Relaxed surfaces of SiGa3Ni4 (Im-3m)

Miller indices refer to the conventional cell with roughly a = 5.7 Å. A slab's termination, or an adsorbate's site, needn't be the most stable one. Unless it was free, the lattice is the bulk crystal's, which may come from another functional.

A (110) slab (6 Ga, 8 Ni and 2 Si atoms), relaxed in RPBE with the first 8 atoms held:
16
Lattice="5.0598 0 0 -1.6866 4.7704 0 0 0 20.1769" pbc="T T F"
Ga 0 0 9.056
Ni 2.53 0 9.056
Ni -0.843 2.385 9.056
Si 1.687 2.385 9.056
Ni 0.843 1.193 11.121
Ga 3.373 1.193 11.121
Ga 0 3.578 11.121
Ni 2.53 3.578 11.121
Ga 3.404 1.171 6.766
Ga -0.03 3.599 6.766
Ni 0.889 1.257 7.154
Ni 2.484 3.513 7.154
Si 0 0 13.118
Ni 2.53 0 13.129
Ni -0.843 2.385 13.129
Ga 1.687 2.385 13.472

A (110) slab (6 Ga, 8 Ni and 2 Si atoms), relaxed in RPBE with the first 8 atoms held:
16
Lattice="5.0598 0 0 -1.6866 4.7704 0 0 0 20.1769" pbc="T T F"
Ga 3.404 1.171 5.516
Ga -0.03 3.599 5.516
Ni 0.889 1.257 5.904
Ni 2.484 3.513 5.904
Ga 0 0 7.806
Ni 2.53 0 7.806
Ni -0.843 2.385 7.806
Si 1.687 2.385 7.806
Ni 0.863 1.221 9.789
Ni 2.51 3.55 9.789
Ga 3.372 1.193 9.904
Ga 0.001 3.577 9.904
Si 0 0 11.827
Ni 2.53 0 11.899
Ni -0.843 2.385 11.899
Ga 1.687 2.385 12.251

A (110) slab with H added as an adsorbate (6 Ga, 1 H, 8 Ni and 2 Si atoms), relaxed in RPBE with the first 8 atoms held:
17
Lattice="5.0598 0 0 -1.6866 4.7704 0 0 0 20.1769" pbc="T T F"
Ga 1.687 2.385 5.455
Si 0 0 5.809
Ni 2.53 0 5.798
Ni -0.843 2.385 5.798
Ni 0.843 1.193 7.806
Ga 3.373 1.193 7.806
Ga 0 3.578 7.806
Ni 2.53 3.578 7.806
Si 1.687 2.385 9.804
Ni 2.534 0.001 9.91
Ni 4.217 2.381 9.91
Ga -1.682 4.767 9.885
Ni 0.944 1.335 11.814
Ni 2.429 3.436 11.814
Ga 3.499 1.104 12.105
Ga -0.121 3.663 12.102
H 1.717 2.364 12.892

A (110) slab with H added as an adsorbate (6 Ga, 1 H, 8 Ni and 2 Si atoms), relaxed in RPBE with the first 8 atoms held:
17
Lattice="5.0598 0 0 -1.6866 4.7704 0 0 0 20.1769" pbc="T T F"
Ga 3.404 1.171 5.516
Ga -0.03 3.599 5.516
Ni 0.889 1.257 5.904
Ni 2.484 3.513 5.904
Ga 0 0 7.806
Ni 2.53 0 7.806
Ni -0.843 2.385 7.806
Si 1.687 2.385 7.806
Ga 3.339 1.216 9.849
Ni 0.829 1.298 9.874
Ga -0.08 3.634 9.9
Ni 2.426 3.557 9.874
Si 5.053 0.005 11.79
Ni 2.506 0.155 11.944
Ni 4.063 2.356 11.944
Ga 1.475 2.535 12.198
H 2.965 1.481 12.928

A (110) slab with H added as an adsorbate (6 Ga, 1 H, 8 Ni and 2 Si atoms), relaxed in RPBE with the first 8 atoms held:
17
Lattice="5.0598 0 0 -1.6866 4.7704 0 0 0 20.1769" pbc="T T F"
Ga 3.404 1.171 5.516
Ga -0.03 3.599 5.516
Ni 0.889 1.257 5.904
Ni 2.484 3.513 5.904
Ga 0 0 7.806
Ni 2.53 0 7.806
Ni -0.843 2.385 7.806
Si 1.687 2.385 7.806
Ni 0.824 1.193 9.868
Ga 3.34 1.218 9.86
Ga 0.027 3.56 9.885
Ni 2.525 3.599 9.876
Si -1.605 4.718 11.813
Ni 2.506 0.109 11.939
Ni 4.105 2.376 11.94
Ga 1.58 2.46 12.177
H 3.868 0.845 12.778

A (110) slab with H added as an adsorbate (6 Ga, 1 H, 8 Ni and 2 Si atoms), relaxed in RPBE with the first 8 atoms held:
17
Lattice="5.0598 0 0 -1.6866 4.7704 0 0 0 20.1769" pbc="T T F"
Ga 3.404 1.171 5.516
Ga -0.03 3.599 5.516
Ni 0.889 1.257 5.904
Ni 2.484 3.513 5.904
Ga 0 0 7.806
Ni 2.53 0 7.806
Ni -0.843 2.385 7.806
Si 1.687 2.385 7.806
Ni 0.876 1.229 9.836
Ni 2.497 3.541 9.836
Ga 3.372 1.173 9.883
Ga 0.001 3.597 9.883
Si 0 0 11.805
Ni -0.843 2.385 11.836
Ni 2.53 0 12.051
Ga 1.687 2.385 12.224
H 2.53 0 13.536
